Relaxed surfaces of AlTi2O5 (Cmcm)

Miller indices refer to the conventional cell with roughly a = 3.7 Å, b = 9.6 Å, c = 9.8 Å. A slab's termination, or an adsorbate's site, needn't be the most stable one. Unless it was free, the lattice is the bulk crystal's, which may come from another functional.

A (023) slab (8 Al, 40 O and 16 Ti atoms, net moment 8 μB), relaxed in r2SCAN:
64
Lattice="3.7141 0 0 1.8571 17.4555 0 0 0 25.2013" pbc="T T F"
O 3.714 3.047 7.406
O 1.857 8.576 7.887
O 3.714 6.304 8.058
O 1.857 12.349 8.14
O 1.857 0.823 8.237
Ti 3.714 1.52 8.435
Al 1.857 6.822 8.365
Ti 1.857 10.198 8.584
Ti 3.714 4.379 8.675
Ti 3.714 12.817 8.66
O 3.714 10.628 8.91
O 1.857 4.875 8.966
O 3.714 14.785 9.026
Al 3.714 16.624 9.095
O 1.857 16.933 9.224
O 3.714 2.668 9.822
O 1.857 7.119 10.139
O 3.714 12.54 10.538
O 1.857 10.281 10.61
O 3.714 4.894 10.935
Al 3.714 10.737 10.883
Ti 3.714 14.373 11.008
O 3.714 16.6 10.956
Ti 1.857 5.405 11.112
Ti 1.857 16.906 11.418
Ti 1.857 8.333 11.542
O 1.857 14.671 11.514
O 3.714 8.923 11.601
Al 3.714 3.088 11.653
O 3.714 1.278 11.913
O 1.857 3.495 11.95
O 1.857 6.617 12.524
O 3.714 11.163 12.678
O 3.714 14.284 13.252
O 1.857 16.501 13.288
Al 1.857 14.692 13.548
O 1.857 8.856 13.601
O 3.714 3.109 13.687
Ti 3.714 9.446 13.659
Ti 3.714 0.874 13.783
Ti 3.714 12.374 14.089
O 1.857 1.179 14.245
Ti 1.857 3.406 14.193
Al 1.857 7.042 14.318
O 1.857 12.885 14.267
O 3.714 7.498 14.591
O 1.857 5.239 14.663
O 3.714 10.66 15.062
O 1.857 15.111 15.379
O 3.714 0.846 15.977
Al 1.857 1.155 16.106
O 1.857 2.994 16.176
O 3.714 12.904 16.236
O 1.857 7.151 16.292
Ti 1.857 4.962 16.541
Ti 1.857 13.4 16.526
Ti 3.714 7.581 16.617
Al 3.714 10.957 16.836
Ti 1.857 16.259 16.766
O 3.714 16.956 16.964
O 3.714 5.43 17.062
O 1.857 11.475 17.144
O 3.714 9.203 17.314
O 1.857 14.732 17.795

A (023) slab with H added as an adsorbate (16 Al, 1 H, 80 O and 32 Ti atoms, net moment 15 μB), relaxed in r2SCAN with the first 64 atoms held:
129
Lattice="7.4283 0 0 1.8571 17.4555 0 0 0 25.2013" pbc="T T F"
O 3.714 3.047 6.156
O 7.428 3.047 6.156
O 1.857 8.576 6.637
O 5.571 8.576 6.637
O 3.714 6.304 6.808
O 7.428 6.304 6.808
O 1.857 12.349 6.89
O 5.571 12.349 6.89
O 1.857 0.823 6.987
O 5.571 0.823 6.987
Al 1.857 6.822 7.115
Al 5.571 6.822 7.115
Ti 3.714 1.52 7.185
Ti 7.428 1.52 7.185
Ti 1.857 10.198 7.334
Ti 5.571 10.198 7.334
Ti 3.714 4.379 7.425
Ti 7.428 4.379 7.425
Ti 3.714 12.817 7.41
Ti 7.428 12.817 7.41
O 1.857 4.875 7.716
O 5.571 4.875 7.716
O 3.714 10.628 7.66
O 7.428 10.628 7.66
O 3.714 14.785 7.776
O 7.428 14.785 7.776
Al 3.714 16.624 7.845
Al 7.428 16.624 7.845
O 1.857 16.933 7.974
O 5.571 16.933 7.974
O 3.714 2.668 8.572
O 7.428 2.668 8.572
O 1.857 7.119 8.889
O 5.571 7.119 8.889
O 3.714 12.54 9.288
O 7.428 12.54 9.288
O 1.857 10.281 9.36
O 5.571 10.281 9.36
Al 3.714 10.737 9.633
Al 7.428 10.737 9.633
O 3.714 4.894 9.685
O 7.428 4.894 9.685
O 3.714 16.6 9.706
O 7.428 16.6 9.706
Ti 3.714 14.373 9.758
Ti 7.428 14.373 9.758
Ti 1.857 5.405 9.862
Ti 5.571 5.405 9.862
Ti 1.857 16.906 10.168
Ti 5.571 16.906 10.168
Ti 1.857 8.333 10.292
Ti 5.571 8.333 10.292
O 1.857 14.671 10.264
O 5.571 14.671 10.264
Al 3.714 3.088 10.403
Al 7.428 3.088 10.403
O 3.714 8.923 10.351
O 7.428 8.923 10.351
O 3.714 1.278 10.663
O 7.428 1.278 10.663
O 1.857 3.495 10.7
O 5.571 3.495 10.7
O 1.857 6.617 11.274
O 5.571 6.617 11.274
O 7.419 11.17 11.44
O 3.706 11.158 11.458
O 3.697 14.297 11.953
O 7.419 14.275 11.965
O 1.844 16.499 12.023
O 5.576 16.498 12.022
Al 1.887 14.683 12.297
Al 5.509 14.679 12.272
O 3.714 3.098 12.43
O 7.431 3.093 12.428
O 1.897 8.9 12.368
O 5.576 8.897 12.363
Ti 7.45 9.494 12.446
Ti 3.708 0.864 12.527
Ti 7.427 0.863 12.526
Ti 3.731 9.532 12.516
Ti 1.859 3.397 12.925
Ti 5.575 3.38 12.918
Ti 7.41 12.442 12.85
O 1.852 1.161 12.991
O 5.567 1.158 12.984
Al 5.605 7.029 13.047
Ti 3.685 12.282 12.995
O 1.868 12.875 13.032
O 5.512 12.881 13.002
Al 1.886 7.042 13.057
O 3.744 7.437 13.338
O 7.463 7.504 13.329
O 1.869 5.227 13.407
O 5.617 5.202 13.377
O 7.471 10.725 13.853
O 3.764 10.663 14.096
O 1.883 15.187 14.108
O 5.447 15.18 14.097
O 3.704 0.841 14.722
O 7.423 0.841 14.722
O 7.356 13.367 14.656
Al 5.568 1.141 14.84
Al 1.845 1.152 14.852
O 1.86 2.977 14.916
O 5.576 2.965 14.91
O 3.683 13.126 14.946
O 5.618 7.046 14.98
O 1.906 7.12 15.035
Ti 5.559 13.457 15.239
Ti 1.881 4.919 15.281
Ti 5.626 4.91 15.257
Ti 3.775 7.394 15.323
Ti 1.791 13.389 15.34
Ti 7.463 7.486 15.37
Ti 1.846 16.258 15.5
Ti 5.543 16.285 15.486
Al 7.39 10.804 15.646
O 7.409 16.947 15.679
O 3.707 16.971 15.735
O 3.759 5.372 15.804
O 7.467 5.37 15.809
Al 4.157 10.691 15.918
O 5.778 11.547 15.853
O 4.015 8.914 16.139
O 7.42 9.105 16.103
O 1.325 11.825 16.073
O 5.6 14.762 16.514
O 1.791 14.79 16.561
H 3.508 11.316 17.199

A (023) slab (16 Al, 80 O and 32 Ti atoms, net moment 16 μB), relaxed in r2SCAN with the first 64 atoms held:
128
Lattice="7.4283 0 0 1.8571 17.4555 0 0 0 25.2013" pbc="T T F"
O 3.714 3.047 6.156
O 7.428 3.047 6.156
O 1.857 8.576 6.637
O 5.571 8.576 6.637
O 3.714 6.304 6.808
O 7.428 6.304 6.808
O 1.857 12.349 6.89
O 5.571 12.349 6.89
O 1.857 0.823 6.987
O 5.571 0.823 6.987
Al 1.857 6.822 7.115
Al 5.571 6.822 7.115
Ti 3.714 1.52 7.185
Ti 7.428 1.52 7.185
Ti 1.857 10.198 7.334
Ti 5.571 10.198 7.334
Ti 3.714 4.379 7.425
Ti 7.428 4.379 7.425
Ti 3.714 12.817 7.41
Ti 7.428 12.817 7.41
O 1.857 4.875 7.716
O 5.571 4.875 7.716
O 3.714 10.628 7.66
O 7.428 10.628 7.66
O 3.714 14.785 7.776
O 7.428 14.785 7.776
Al 3.714 16.624 7.845
Al 7.428 16.624 7.845
O 1.857 16.933 7.974
O 5.571 16.933 7.974
O 3.714 2.668 8.572
O 7.428 2.668 8.572
O 1.857 7.119 8.889
O 5.571 7.119 8.889
O 3.714 12.54 9.288
O 7.428 12.54 9.288
O 1.857 10.281 9.36
O 5.571 10.281 9.36
Al 3.714 10.737 9.633
Al 7.428 10.737 9.633
O 3.714 4.894 9.685
O 7.428 4.894 9.685
O 3.714 16.6 9.706
O 7.428 16.6 9.706
Ti 3.714 14.373 9.758
Ti 7.428 14.373 9.758
Ti 1.857 5.405 9.862
Ti 5.571 5.405 9.862
Ti 1.857 16.906 10.168
Ti 5.571 16.906 10.168
Ti 1.857 8.333 10.292
Ti 5.571 8.333 10.292
O 1.857 14.671 10.264
O 5.571 14.671 10.264
Al 3.714 3.088 10.403
Al 7.428 3.088 10.403
O 3.714 8.923 10.351
O 7.428 8.923 10.351
O 3.714 1.278 10.663
O 7.428 1.278 10.663
O 1.857 3.495 10.7
O 5.571 3.495 10.7
O 1.857 6.617 11.274
O 5.571 6.617 11.274
O 3.684 11.157 11.424
O 7.421 11.164 11.448
O 3.705 14.274 11.974
O 7.43 14.292 12.004
O 1.848 16.502 12.04
O 5.58 16.499 12.035
Al 1.873 14.694 12.327
Al 5.544 14.691 12.302
O 3.714 3.105 12.435
O 7.429 3.106 12.434
O 1.858 8.863 12.361
O 5.602 8.857 12.355
Ti 3.734 9.412 12.392
Ti 7.445 9.486 12.427
Ti 3.711 0.87 12.53
Ti 7.429 0.869 12.532
Ti 3.704 12.349 12.828
Ti 1.859 3.403 12.936
Ti 5.571 3.398 12.936
Ti 7.427 12.428 12.88
O 1.859 1.175 12.993
O 5.567 1.175 12.985
O 1.887 12.876 13.044
O 5.534 12.894 13.016
Al 1.88 7.039 13.066
Al 5.574 7.033 13.064
O 3.728 7.497 13.337
O 7.443 7.47 13.35
O 1.874 5.234 13.413
O 5.578 5.227 13.408
O 3.831 10.636 13.804
O 7.47 10.686 13.874
O 1.978 15.136 14.145
O 5.404 15.139 14.131
O 3.707 0.845 14.732
O 7.429 0.855 14.696
O 7.418 13.286 14.731
Al 5.579 1.147 14.845
Al 1.843 1.163 14.861
O 1.859 2.995 14.924
O 5.57 2.985 14.919
O 1.867 7.145 15.035
O 5.589 7.13 15.025
O 3.689 12.733 15.158
Ti 5.557 4.946 15.287
Ti 1.894 4.952 15.291
Ti 7.44 7.455 15.339
Ti 5.581 13.491 15.257
Ti 3.732 7.629 15.397
Ti 1.778 13.328 15.389
Al 4.13 10.928 15.524
Ti 1.869 16.244 15.526
Ti 5.546 16.304 15.514
Al 7.404 10.76 15.673
O 7.451 16.953 15.685
O 3.726 5.411 15.813
O 7.44 5.436 15.818
O 3.681 16.998 15.773
O 5.778 11.493 15.907
O 7.421 9.044 16.121
O 3.795 9.293 16.098
O 1.419 11.684 16.131
O 5.608 14.761 16.544
O 1.806 14.733 16.579

A (023) slab with N added as an adsorbate (16 Al, 1 N, 80 O and 32 Ti atoms, net moment 13 μB), relaxed in r2SCAN with the first 64 atoms held:
129
Lattice="7.4283 0 0 1.8571 17.4555 0 0 0 25.2013" pbc="T T F"
O 3.714 3.047 6.156
O 7.428 3.047 6.156
O 1.857 8.576 6.637
O 5.571 8.576 6.637
O 3.714 6.304 6.808
O 7.428 6.304 6.808
O 1.857 12.349 6.89
O 5.571 12.349 6.89
O 1.857 0.823 6.987
O 5.571 0.823 6.987
Al 1.857 6.822 7.115
Al 5.571 6.822 7.115
Ti 3.714 1.52 7.185
Ti 7.428 1.52 7.185
Ti 1.857 10.198 7.334
Ti 5.571 10.198 7.334
Ti 3.714 4.379 7.425
Ti 7.428 4.379 7.425
Ti 3.714 12.817 7.41
Ti 7.428 12.817 7.41
O 1.857 4.875 7.716
O 5.571 4.875 7.716
O 3.714 10.628 7.66
O 7.428 10.628 7.66
O 3.714 14.785 7.776
O 7.428 14.785 7.776
Al 3.714 16.624 7.845
Al 7.428 16.624 7.845
O 1.857 16.933 7.974
O 5.571 16.933 7.974
O 3.714 2.668 8.572
O 7.428 2.668 8.572
O 1.857 7.119 8.889
O 5.571 7.119 8.889
O 3.714 12.54 9.288
O 7.428 12.54 9.288
O 1.857 10.281 9.36
O 5.571 10.281 9.36
Al 3.714 10.737 9.633
Al 7.428 10.737 9.633
O 3.714 4.894 9.685
O 7.428 4.894 9.685
O 3.714 16.6 9.706
O 7.428 16.6 9.706
Ti 3.714 14.373 9.758
Ti 7.428 14.373 9.758
Ti 1.857 5.405 9.862
Ti 5.571 5.405 9.862
Ti 1.857 16.906 10.168
Ti 5.571 16.906 10.168
Ti 1.857 8.333 10.292
Ti 5.571 8.333 10.292
O 1.857 14.671 10.264
O 5.571 14.671 10.264
Al 3.714 3.088 10.403
Al 7.428 3.088 10.403
O 3.714 8.923 10.351
O 7.428 8.923 10.351
O 3.714 1.278 10.663
O 7.428 1.278 10.663
O 1.857 3.495 10.7
O 5.571 3.495 10.7
O 1.857 6.617 11.274
O 5.571 6.617 11.274
O 3.697 11.16 11.426
O 7.424 11.155 11.446
O 3.708 14.277 11.977
O 7.431 14.28 11.992
O 1.806 16.486 12.032
O 5.614 16.497 12.031
O 1.861 8.893 12.326
O 5.622 8.895 12.325
Al 1.868 14.682 12.317
Al 5.553 14.693 12.293
O 7.423 3.177 12.428
Ti 3.753 9.413 12.395
Ti 7.45 9.48 12.434
Ti 7.407 0.84 12.506
Ti 3.692 0.868 12.51
O 3.687 3.109 12.493
Ti 3.711 12.351 12.826
O 1.838 1.055 12.902
O 5.551 1.197 12.937
Ti 7.431 12.421 12.87
Ti 5.571 3.441 13.04
O 1.89 12.867 13.029
O 5.541 12.903 13.016
Ti 1.823 3.516 13.081
Al 5.585 7.009 13.078
Al 1.896 7.066 13.053
O 7.441 7.448 13.323
O 3.765 7.534 13.259
O 5.465 5.206 13.557
O 1.929 5.292 13.629
O 3.848 10.618 13.834
O 7.471 10.677 13.882
O 1.967 15.128 14.138
O 5.417 15.16 14.123
O 7.391 0.722 14.625
O 3.679 0.826 14.682
O 1.594 2.838 14.689
O 7.429 13.309 14.712
Al 1.8 1.065 14.766
Al 5.558 1.118 14.799
O 5.658 2.938 14.811
O 1.933 7.508 14.876
O 5.587 7.299 14.965
O 3.705 12.797 15.122
Ti 5.611 13.518 15.24
Ti 7.461 7.561 15.374
Ti 3.779 7.929 15.407
Ti 1.787 13.354 15.372
Ti 4.953 5.123 15.531
Al 4.134 11.043 15.545
Ti 1.839 16.238 15.517
Ti 5.532 16.309 15.52
O 3.449 4.157 15.652
Ti 2.185 5.523 15.652
Al 7.416 10.807 15.684
O 7.41 16.954 15.695
O 3.666 16.965 15.757
O 5.801 11.575 15.895
O 1.449 11.714 16.106
O 7.809 5.936 16.193
O 7.418 9.123 16.199
O 3.814 9.498 16.27
N 3.66 6.423 16.452
O 5.614 14.772 16.542
O 1.788 14.731 16.579

A (023) slab with N added as an adsorbate (16 Al, 1 N, 80 O and 32 Ti atoms, net moment 13 μB), relaxed in r2SCAN with the first 64 atoms held:
129
Lattice="7.4283 0 0 1.8571 17.4555 0 0 0 25.2013" pbc="T T F"
O 3.714 3.047 6.156
O 7.428 3.047 6.156
O 1.857 8.576 6.637
O 5.571 8.576 6.637
O 3.714 6.304 6.808
O 7.428 6.304 6.808
O 1.857 12.349 6.89
O 5.571 12.349 6.89
O 1.857 0.823 6.987
O 5.571 0.823 6.987
Al 1.857 6.822 7.115
Al 5.571 6.822 7.115
Ti 3.714 1.52 7.185
Ti 7.428 1.52 7.185
Ti 1.857 10.198 7.334
Ti 5.571 10.198 7.334
Ti 3.714 4.379 7.425
Ti 7.428 4.379 7.425
Ti 3.714 12.817 7.41
Ti 7.428 12.817 7.41
O 1.857 4.875 7.716
O 5.571 4.875 7.716
O 3.714 10.628 7.66
O 7.428 10.628 7.66
O 3.714 14.785 7.776
O 7.428 14.785 7.776
Al 3.714 16.624 7.845
Al 7.428 16.624 7.845
O 1.857 16.933 7.974
O 5.571 16.933 7.974
O 3.714 2.668 8.572
O 7.428 2.668 8.572
O 1.857 7.119 8.889
O 5.571 7.119 8.889
O 3.714 12.54 9.288
O 7.428 12.54 9.288
O 1.857 10.281 9.36
O 5.571 10.281 9.36
Al 3.714 10.737 9.633
Al 7.428 10.737 9.633
O 3.714 4.894 9.685
O 7.428 4.894 9.685
O 3.714 16.6 9.706
O 7.428 16.6 9.706
Ti 3.714 14.373 9.758
Ti 7.428 14.373 9.758
Ti 1.857 5.405 9.862
Ti 5.571 5.405 9.862
Ti 1.857 16.906 10.168
Ti 5.571 16.906 10.168
Ti 1.857 8.333 10.292
Ti 5.571 8.333 10.292
O 1.857 14.671 10.264
O 5.571 14.671 10.264
Al 3.714 3.088 10.403
Al 7.428 3.088 10.403
O 3.714 8.923 10.351
O 7.428 8.923 10.351
O 3.714 1.278 10.663
O 7.428 1.278 10.663
O 1.857 3.495 10.7
O 5.571 3.495 10.7
O 1.857 6.617 11.274
O 5.571 6.617 11.274
O 7.383 11.141 11.468
O 3.711 11.15 11.455
O 3.714 14.273 11.973
O 7.427 14.26 11.979
O 1.867 16.495 12.029
O 5.57 16.5 12.025
O 1.875 8.949 12.185
O 5.583 8.9 12.335
Al 1.837 14.674 12.272
Al 5.587 14.686 12.299
O 7.447 3.118 12.447
Ti 7.428 9.42 12.418
Ti 3.704 0.871 12.527
Ti 7.439 0.866 12.528
O 3.698 3.113 12.45
Ti 3.747 9.465 12.479
Ti 5.575 3.368 12.93
Ti 7.418 12.344 12.926
Ti 3.729 12.413 12.855
O 5.572 1.15 12.975
O 1.858 1.179 12.989
Ti 1.86 3.49 12.987
Al 1.864 7.188 13.045
O 1.839 12.859 12.983
O 5.588 12.876 12.998
Al 5.572 7.025 13.141
O 7.409 7.443 13.306
O 3.746 7.487 13.321
O 5.56 5.2 13.351
O 1.886 5.4 13.661
O 7.564 10.598 13.895
O 3.875 10.682 13.884
O 1.782 15.119 14.097
O 5.586 15.165 14.108
O 3.714 0.827 14.718
O 7.429 0.804 14.709
N 1.833 8.369 14.67
O 3.678 13.258 14.704
Al 1.857 1.134 14.843
Al 5.572 1.145 14.843
O 5.603 2.964 14.884
O 7.415 13.072 14.867
O 1.846 2.964 14.961
O 5.589 7.021 15.065
Ti 5.581 4.974 15.206
Ti 1.853 13.389 15.218
Al 8.461 9.974 15.324
Ti 5.553 13.359 15.358
Ti 1.916 4.859 15.454
Ti 7.676 7.391 15.474
Ti 3.389 7.597 15.461
Ti 1.844 16.242 15.483
Ti 5.572 16.245 15.496
O 3.785 5.114 15.747
O 7.395 5.242 15.749
Al 3.836 10.77 15.697
O 3.707 16.926 15.688
O 7.431 16.945 15.713
O 2.103 11.322 15.817
O 5.16 11.816 16.172
O 1.907 6.629 16.339
O 7.365 8.943 16.273
O 3.884 9.094 16.26
O 1.869 14.674 16.494
O 5.571 14.765 16.56

A (023) slab (16 Al, 80 O and 32 Ti atoms, net moment 14 μB), relaxed in r2SCAN with the first 64 atoms held:
128
Lattice="7.4283 0 0 1.8571 17.4555 0 0 0 25.2013" pbc="T T F"
O 3.714 3.047 6.156
O 7.428 3.047 6.156
O 1.857 8.576 6.637
O 5.571 8.576 6.637
O 3.714 6.304 6.808
O 7.428 6.304 6.808
O 1.857 12.349 6.89
O 5.571 12.349 6.89
O 1.857 0.823 6.987
O 5.571 0.823 6.987
Al 1.857 6.822 7.115
Al 5.571 6.822 7.115
Ti 3.714 1.52 7.185
Ti 7.428 1.52 7.185
Ti 1.857 10.198 7.334
Ti 5.571 10.198 7.334
Ti 3.714 4.379 7.425
Ti 7.428 4.379 7.425
Ti 3.714 12.817 7.41
Ti 7.428 12.817 7.41
O 1.857 4.875 7.716
O 5.571 4.875 7.716
O 3.714 10.628 7.66
O 7.428 10.628 7.66
O 3.714 14.785 7.776
O 7.428 14.785 7.776
Al 3.714 16.624 7.845
Al 7.428 16.624 7.845
O 1.857 16.933 7.974
O 5.571 16.933 7.974
O 3.714 2.668 8.572
O 7.428 2.668 8.572
O 1.857 7.119 8.889
O 5.571 7.119 8.889
O 3.714 12.54 9.288
O 7.428 12.54 9.288
O 1.857 10.281 9.36
O 5.571 10.281 9.36
Al 3.714 10.737 9.633
Al 7.428 10.737 9.633
O 3.714 4.894 9.685
O 7.428 4.894 9.685
O 3.714 16.6 9.706
O 7.428 16.6 9.706
Ti 3.714 14.373 9.758
Ti 7.428 14.373 9.758
Ti 1.857 5.405 9.862
Ti 5.571 5.405 9.862
Ti 1.857 16.906 10.168
Ti 5.571 16.906 10.168
Ti 1.857 8.333 10.292
Ti 5.571 8.333 10.292
O 1.857 14.671 10.264
O 5.571 14.671 10.264
Al 3.714 3.088 10.403
Al 7.428 3.088 10.403
O 3.714 8.923 10.351
O 7.428 8.923 10.351
O 3.714 1.278 10.663
O 7.428 1.278 10.663
O 1.857 3.495 10.7
O 5.571 3.495 10.7
O 1.857 6.617 11.274
O 5.571 6.617 11.274
O 3.684 11.156 11.423
O 7.418 11.162 11.449
O 3.708 14.287 11.97
O 7.432 14.3 11.999
O 1.848 16.502 12.039
O 5.584 16.502 12.033
Al 1.874 14.698 12.327
Al 5.548 14.698 12.301
O 3.714 3.107 12.44
O 7.429 3.102 12.428
O 1.844 8.867 12.368
O 5.61 8.859 12.361
Ti 3.734 9.408 12.444
Ti 7.443 9.493 12.437
Ti 3.712 0.871 12.528
Ti 7.429 0.866 12.527
Ti 3.708 12.36 12.799
Ti 1.856 3.402 12.936
Ti 5.573 3.398 12.936
Ti 7.43 12.437 12.875
O 1.859 1.171 12.984
O 5.568 1.173 12.977
O 1.894 12.882 13.031
O 5.535 12.908 13.011
Al 1.879 7.034 13.067
Al 5.565 7.028 13.067
O 3.723 7.457 13.243
O 1.851 5.235 13.414
O 5.591 5.229 13.411
O 7.438 7.463 13.385
O 3.848 10.683 13.815
O 7.473 10.698 13.877
O 1.985 15.146 14.146
O 5.406 15.16 14.13
O 7.43 0.836 14.683
O 3.707 0.859 14.726
O 7.426 13.326 14.707
Al 5.584 1.145 14.836
Al 1.839 1.158 14.852
O 1.812 2.981 14.91
O 5.614 2.972 14.906
O 5.51 7.168 15.041
O 1.926 7.176 15.051
O 3.695 12.798 15.173
Ti 1.903 4.919 15.277
Ti 5.531 4.915 15.275
Ti 3.717 7.861 15.319
Ti 5.604 13.523 15.255
Ti 7.43 7.455 15.371
Ti 1.782 13.356 15.392
Al 4.133 11.024 15.541
Ti 1.871 16.258 15.525
Ti 5.55 16.324 15.517
Al 7.406 10.775 15.678
O 7.449 16.966 15.689
O 3.717 5.122 15.76
O 7.432 5.451 15.811
O 3.686 17.007 15.778
O 5.798 11.552 15.9
O 7.413 9.064 16.126
O 1.409 11.721 16.127
O 3.769 9.449 16.187
O 5.631 14.784 16.547
O 1.799 14.754 16.586
